Relaxed structures: Im-3m Li(110) on I4/mcm Fe2B(101)

4 cells of Li(110) on 2 of Fe2B(101), with [1-10] along [010]; the film is strained by +3.4% and −4.9% in the plane and +2.0% along its normal. The learned potential PET-MAD placed the film on the substrate, for up to three pairs of terminations. DFT then relaxed up to 6 Å on each side of the interface, with the rest of the substrate held and the rest of the film rigid, and the same atoms of each slab alone.

The interface (B14Fe28Li20), relaxed in r2SCAN+rVV10:
62
Lattice="-3.0969 4.028 0 -5.2391 -4.028 0 0 0 35.84" pbc="T T F"
Fe -7.662 -0.553 7.088
Fe -3.494 -0.553 7.088
B -3.516 -2.703 7.357
B -2.445 1.325 7.357
Fe -5.6 -2.171 7.627
Fe -4.529 1.857 7.627
Fe -5.6 -0.031 8.712
Fe -1.432 -0.031 8.712
B -4.587 -3.527 8.982
B -3.516 0.501 8.982
Fe -3.538 -1.649 9.251
Fe -2.467 2.379 9.251
Fe -5.637 -2.2 10.336
Fe -4.566 1.828 10.336
B -4.587 -0.322 10.606
B -0.419 -0.322 10.606
Fe -6.671 0.209 10.876
Fe -2.503 0.209 10.876
Fe -3.574 -1.678 11.961
Fe -2.503 2.35 11.961
B -5.658 -1.146 12.231
B -1.49 -1.146 12.231
Fe -5.673 -3.301 12.493
Fe -4.602 0.727 12.494
Fe -6.704 0.195 13.593
Fe -2.535 0.195 13.592
B -6.705 -1.943 13.827
B -2.537 -1.943 13.828
Fe -4.628 -1.442 14.131
Fe -3.56 2.59 14.139
Fe -5.748 -3.323 15.173
Fe -4.678 0.699 15.17
B -3.681 -2.815 15.509
B -2.611 1.22 15.507
Fe -6.719 -0.952 15.788
Fe -2.572 -0.95 15.787
Fe -4.657 -1.471 16.892
Fe -3.571 2.581 16.881
B -4.644 -3.568 16.975
B -3.599 0.48 16.982
Fe -1.499 0.866 17.311
Fe -5.634 0.957 17.312
Li -6.597 -0.957 18.679
Li -2.9 -0.9 18.761
Li -4.963 -3.056 19.199
Li -3.689 1.57 19.18
Li -2.086 0.371 21.348
Li -5.398 1.301 21.348
Li -4.904 -1.477 21.484
Li -2.566 3.248 21.6
Li -6.565 -2.252 23.945
Li -3.945 -0.238 23.945
Li -6.803 0.769 23.945
Li -4.184 2.783 23.945
Li -5.246 -1.251 26.4
Li -8.105 -0.244 26.4
Li -2.627 0.763 26.4
Li -5.485 1.77 26.4
Li -6.563 -2.252 28.805
Li -3.943 -0.237 28.805
Li -6.801 0.769 28.805
Li -4.182 2.783 28.805

The strained slab of Im-3m Li(110) alone (Li20), relaxed in r2SCAN+rVV10:
20
Lattice="-3.0969 4.028 0 -5.2391 -4.028 0 0 0 23.04" pbc="T T F"
Li -5.909 -3.1 6.671
Li -3.287 -1.081 6.672
Li -6.143 -0.076 6.676
Li -3.524 1.937 6.667
Li -4.899 -1.713 9.07
Li -7.755 -0.703 9.069
Li -2.276 0.313 9.067
Li -5.136 1.32 9.069
Li -6.605 -2.213 11.512
Li -3.986 -0.199 11.512
Li -6.844 0.808 11.512
Li -4.225 2.822 11.512
Li -5.287 -1.212 13.968
Li -8.145 -0.205 13.968
Li -2.668 0.802 13.968
Li -5.526 1.809 13.968
Li -6.603 -2.212 16.373
Li -3.984 -0.198 16.373
Li -6.842 0.809 16.373
Li -4.223 2.823 16.373
